Relaxed structures: SrZr0.5Hf0.5O3/Ba0.5Ca0.5Sn0.75Ti0.25O3 on Sr0.5Pb0.5SnO3(001)

Each layer is strained to the substrate's lattice, and an alloy is one ordered cell. In a superlattice, the layers' middles were held while the interfaces relaxed.

Bulk SrZr0.5Hf0.5O3, strained in its (001) plane, started from a⁻a⁻c⁺ tilts (SrZr0.5Hf0.5O3), relaxed in r2SCAN:
{"group": "P2_1/c", "cell": {"a": 5.741, "b": 5.741, "c": 10.047, "beta": 124.85}, "sites": [["Hf", "2b", 0.5, 0, 0], ["O", "4e", 0.183, 0.0157, 0.751], ["O", "4e", 0.2475, 0.7096, 0.5361], ["O", "4e", 0.3266, 0.2111, 0.5361], ["Sr", "4e", 0.2549, 0.028, 0.25], ["Zr", "2c", 0, 0, 0.5]]}

Bulk SrZr0.5Hf0.5O3, strained in its (001) plane, started from a⁻a⁻c⁻ tilts (SrZr0.5Hf0.5O3), relaxed in r2SCAN:
{"group": "P-1", "cell": {"a": 5.741, "b": 5.741, "c": 5.794, "alpha": 119.56, "beta": 119.6, "gamma": 90.0}, "sites": [["Hf", "1e", 0.5, 0.5, 0], ["O", "2i", 0.1994, 0.303, 0.0007], ["O", "2i", 0.2168, 0.285, 0.5019], ["O", "2i", 0.33, 0.8282, 0.06], ["Sr", "2i", 0.2413, 0.7411, 0.4935], ["Zr", "1a", 0, 0, 0]]}

Bulk Ba0.5Ca0.5Sn0.75Ti0.25O3, strained in its (001) plane, started from a⁻a⁻c⁻ tilts (Ba0.5Ca0.5Sn0.75Ti0.25O3), relaxed in r2SCAN:
{"group": "P-1", "cell": {"a": 5.741, "b": 5.741, "c": 7.987, "alpha": 90.1, "beta": 90.24, "gamma": 90.0}, "sites": [["Ba", "2i", 0.0023, 0.5109, 0.2546], ["Ca", "2i", 0.4991, 0.9739, 0.7393], ["O", "2i", 0.0769, 0.981, 0.7492], ["O", "2i", 0.2224, 0.2776, 0.0176], ["O", "2i", 0.2504, 0.2619, 0.4857], ["O", "2i", 0.2763, 0.7664, 0.4636], ["O", "2i", 0.2894, 0.7895, 0.0458], ["O", "2i", 0.4619, 0.5405, 0.7426], ["Sn", "1a", 0, 0, 0], ["Sn", "1b", 0, 0, 0.5], ["Sn", "1e", 0.5, 0.5, 0], ["Ti", "1h", 0.5, 0.5, 0.5]]}

A superlattice of the two layers (5 Ba, 6 Ca, 7 Hf, 72 O, 8 Sn, 13 Sr, 3 Ti and 6 Zr atoms), relaxed in r2SCAN:
120
Lattice="5.741 0 0 0 5.741 0 -0.0395 0.0904 48.7628" pbc="T T T"
O 4.604 4.045 0.385
O 0.16 0.389 1.999
Ba 2.903 5.727 1.995
O 2.587 2.724 2.068
Ca 0.087 2.808 2.2
O 4.373 4.168 3.708
O 1.483 4.314 3.923
O 4.213 1.449 4.037
Ti 2.839 2.896 3.988
Sn 5.72 5.747 3.99
O 1.302 1.609 4.289
Ba 2.794 0.043 5.946
Ca 5.577 2.908 5.938
O 3.103 3.099 5.939
O 5.601 5.335 5.986
O 1.195 1.693 7.622
O 4.134 1.309 7.847
Sn 5.728 0.033 7.988
Sn 2.857 2.903 7.988
O 1.581 4.498 8.129
O 4.519 4.114 8.353
Ba 2.917 0.028 10.022
O 0.092 0.482 9.99
O 2.622 2.693 10.044
Ca 0.133 2.906 10.07
O 4.38 4.203 11.691
O 1.484 4.352 11.867
Sn 5.721 0.049 11.981
Ti 2.85 2.92 11.981
O 4.217 1.487 12.096
O 1.32 1.636 12.272
Ba 2.784 0.07 13.941
Ca 5.568 2.933 13.893
O 3.079 3.146 13.919
O 5.609 5.358 13.972
O 1.158 1.738 15.621
O 4.111 1.326 15.889
Sn 5.718 0.053 15.983
Sn 2.837 2.93 15.991
O 1.581 4.541 16.094
O 4.515 4.129 16.33
O 0.13 0.468 18
O 2.557 2.756 18.047
Ca 0.109 2.888 17.98
Ba 2.917 5.766 18.055
O 4.485 4.136 19.64
Sn 0.001 0.065 20.003
Ti 2.899 2.923 20.026
O 4.166 1.433 20.06
O 1.585 4.438 20.084
O 1.342 1.651 20.335
Ca 5.662 3.041 21.778
O 3.206 3.122 21.918
Sr 2.83 0.134 21.974
O 5.425 5.469 21.965
O 1.093 1.842 23.567
O 1.696 4.704 23.89
Zr 5.714 0.077 24.009
Hf 2.804 2.964 23.983
O 3.989 1.283 24.148
O 4.47 4.181 24.349
O 2.456 2.945 26.044
O 0.318 0.263 26.07
Sr 5.676 2.824 26.053
Sr 2.871 5.677 26.052
O 4.494 4.179 27.816
O 4.035 1.287 27.874
Hf 5.699 0.101 28.137
Zr 2.832 2.954 28.128
O 1.618 4.632 28.379
O 1.16 1.752 28.457
Sr 2.8 0.245 30.19
O 3.215 2.887 30.209
Sr -0.013 3.12 30.206
O 5.32 5.729 30.192
O 1.176 1.758 31.975
O 1.63 4.619 31.975
Zr 5.703 0.09 32.272
Hf 2.833 2.961 32.272
O 4.035 1.303 32.57
O 4.489 4.164 32.57
O 0.353 0.181 34.342
Sr 5.675 2.8 34.334
O 2.441 3.051 34.325
Sr 2.86 5.67 34.334
O 4.046 1.294 36.098
O 4.5 4.173 36.098
Hf 5.703 0.09 36.395
Zr 2.832 2.961 36.395
O 1.164 1.749 36.692
O 1.618 4.628 36.692
O 5.312 5.741 38.448
Sr 2.804 0.251 38.456
O 3.223 2.871 38.465
Sr -0.01 3.122 38.456
O 1.175 1.761 40.211
O 1.635 4.623 40.243
Zr 5.703 0.095 40.516
Hf 2.838 2.959 40.516
O 4.03 1.295 40.798
O 4.496 4.16 40.815
O 0.332 0.221 42.59
Sr 5.691 2.806 42.575
O 2.461 3.003 42.567
Sr 2.864 5.678 42.592
O 4.517 4.163 44.314
O 4.039 1.276 44.449
Zr 2.831 2.965 44.636
Hf -0.025 5.813 44.64
O 1.661 4.66 44.816
O 1.165 1.753 44.968
Sr 2.808 0.189 46.682
O 3.167 3.084 46.707
O 5.404 5.612 46.696
Sr -0.031 3.05 46.76
O 1.274 1.66 48.434
O 1.603 4.577 48.609
O 4.097 1.314 48.71
Hf 2.876 2.956 48.744
Sn -0.029 5.824 48.724
